Relaxed structures from a DFT study of N on O's site in amorphous In-Ga-Zn oxide (In:Ga:Zn = 1:2:1)

They can include metastable forms and reference structures, such as a clean host or a free molecule. Learned potentials proposed many of the starting structures, and made any amorphous part.

A periodic cell (Ga36In18NO98Zn18, charge -1), relaxed in HSE06:
171
Lattice="12.9681 0 0 0 12.9681 0 0 0 12.9681" pbc="T T T"
O 0.039 1.51 0.114
Ga 5.773 10.731 0.112
In 8.554 12.817 0.058
Ga 1.184 6.289 0.239
Ga 11.404 8.415 0.151
O 2.65 7.561 0.259
O 11.633 10.274 0.402
Zn 2.813 3.568 0.51
O 12.697 5.016 0.464
O 5.222 5.21 0.508
O 6.831 9.297 0.746
O 9.684 8.292 0.834
Ga 8.611 9.838 0.782
O 12.954 7.731 0.886
In 11.171 1.43 1.029
N 3.377 1.867 1.093
O 7.138 11.837 1.073
O 4.624 11.861 1.105
O 7.672 3.61 1.178
Ga 9.169 6.537 1.223
Ga 1.582 1.178 1.253
O 2.281 5.204 1.277
Zn 3.797 6.42 1.367
O 1.81 10.194 1.384
O 9.149 1.151 1.58
Ga 6.549 4.986 1.757
O 7.455 6.564 1.817
Ga 12.861 4.126 2.054
Ga 0.801 8.889 2.088
Ga 11.255 10.976 2.127
O 11.212 3.207 2.163
Zn 6.361 8.146 2.278
O 9.42 10.663 2.305
Ga 5.988 12.596 2.328
O 11.663 12.716 2.275
Ga 7.955 2.228 2.425
O 0.893 2.605 2.365
O 10.391 5.951 2.398
O 6.332 1.445 2.497
In 2.973 11.566 2.502
O 1.336 12.806 2.556
Zn 4.38 1.915 2.694
O 4.6 7.481 2.761
O 12.244 9.651 2.997
O 1.696 7.888 3.334
O 6.235 4.624 3.505
O 4.341 12.966 3.459
O 0.437 4.814 3.723
Ga 12.885 0.184 3.772
O 6.753 11.785 3.828
Ga 10.676 2.916 3.896
O 8.8 2.984 3.887
O 3.658 3.277 3.866
Ga 3.434 8.365 3.858
O 7.3 8.752 3.889
O 3.603 10.2 3.918
Ga 10.604 6.088 4.144
In 1.675 3.094 4.223
In 8.363 10.589 4.176
Zn 0.675 6.621 4.331
O 11.535 1.444 4.482
Ga 4.86 4.272 4.717
Ga 11.669 9.251 4.704
O 1.266 1.147 4.838
O 11.799 7.344 4.752
O 12.255 11.818 4.934
O 11.011 4.426 4.961
In 7.745 4.276 5.139
O 9.918 9.502 5.143
O 9.069 6.382 5.176
Ga 7.572 7.555 5.187
In 5.33 12.402 5.156
O 6.035 3.162 5.634
O 3.36 8.212 5.72
O 6.694 6.062 5.823
Zn 10.988 0.171 5.889
Zn 3.191 10.151 5.91
O 4.059 5.24 6.092
Ga 2.119 0.319 6.16
O 12.694 9.412 6.231
O 8.458 11.317 6.237
O 1.825 11.453 6.165
O 1.515 3.653 6.265
O 0.815 6.378 6.317
In 12.592 4.482 6.371
O 3.887 0.326 6.558
O 5.03 10.738 6.633
O 6.278 0.429 6.748
O 9.457 1.162 6.657
Zn 2.737 6.685 6.682
Ga 0.049 11.194 6.659
O 7.672 8.517 6.774
Ga 9.146 9.687 6.919
O 8.832 4.115 6.97
Ga 5.47 5.809 7.181
In 12.372 7.624 7.229
In 9.369 6.237 7.288
In 5.548 2.4 7.444
Ga 9.978 2.689 7.43
O 11.833 2.759 7.42
Zn 5.925 9.171 7.421
O 11.616 12.107 7.435
In 8.118 12.885 7.642
O 1.177 0.645 7.735
O 11.409 5.676 7.677
O 10.272 8.148 7.663
Ga 2.442 3.938 7.82
Ga 5.019 12.226 7.814
O 5.226 7.391 8.034
O 6.014 4.455 8.23
O 3.707 2.695 8.345
O 2.693 5.68 8.429
Ga 0.12 1.928 8.589
O 9.158 10.321 8.708
O 0.913 10.938 8.651
O 7.02 1.971 8.881
Zn 10.617 11.721 8.94
O 1.121 3.421 9.047
O 6.57 12.089 8.953
Ga 1.959 12.403 8.981
O 3.736 11.845 9.084
In 7.725 3.959 9.211
O 12.727 8.237 9.203
O 9.712 3.051 9.268
Zn 10.725 4.755 9.348
O 8.938 5.767 9.309
O 9.272 0.012 9.529
O 5.913 9.475 9.479
Ga 5.412 7.74 9.845
In 10.331 8.64 9.754
Ga 0.262 9.932 10.003
O 1.913 0.75 10.229
O 12.267 1.451 10.177
Ga 2.941 5.938 10.235
In 7.722 10.372 10.275
O 11.369 10.4 10.276
In 3.285 2.418 10.396
Zn 4.725 10.857 10.388
In 6.575 0.653 10.46
O 3.663 7.628 10.467
Zn 12.73 6.811 10.556
In 10.222 1.51 10.663
O 11.931 4.982 10.724
O 8.516 8.486 10.67
O 4.077 4.602 10.818
Zn 0.582 3.999 10.931
O 6.327 6.625 10.945
Zn 8.32 6.632 11.119
O 4.748 1.176 11.171
O 7.135 4.041 11.271
O 1.388 6.032 11.263
O 1.46 9.564 11.342
O 11.308 7.768 11.441
Ga 0.617 0.652 11.549
O 6.401 11.548 11.458
O 12.925 11.869 11.49
Ga 5.622 5.078 11.667
O 7.98 1.43 11.79
O 1.937 3.062 11.782
Ga 2.998 8.695 11.885
Ga 11.165 11.364 11.918
O 4.346 9.927 12.036
O 9.129 10.849 12.226
O 10.541 0.116 12.307
O 10.127 2.968 12.266
Ga 8.304 3.239 12.46
Zn 11.007 4.764 12.481
O 9.235 5.65 12.566
Zn 1.292 11.054 12.713
Zn 3.931 0.504 12.81
O 2.065 12.817 12.778
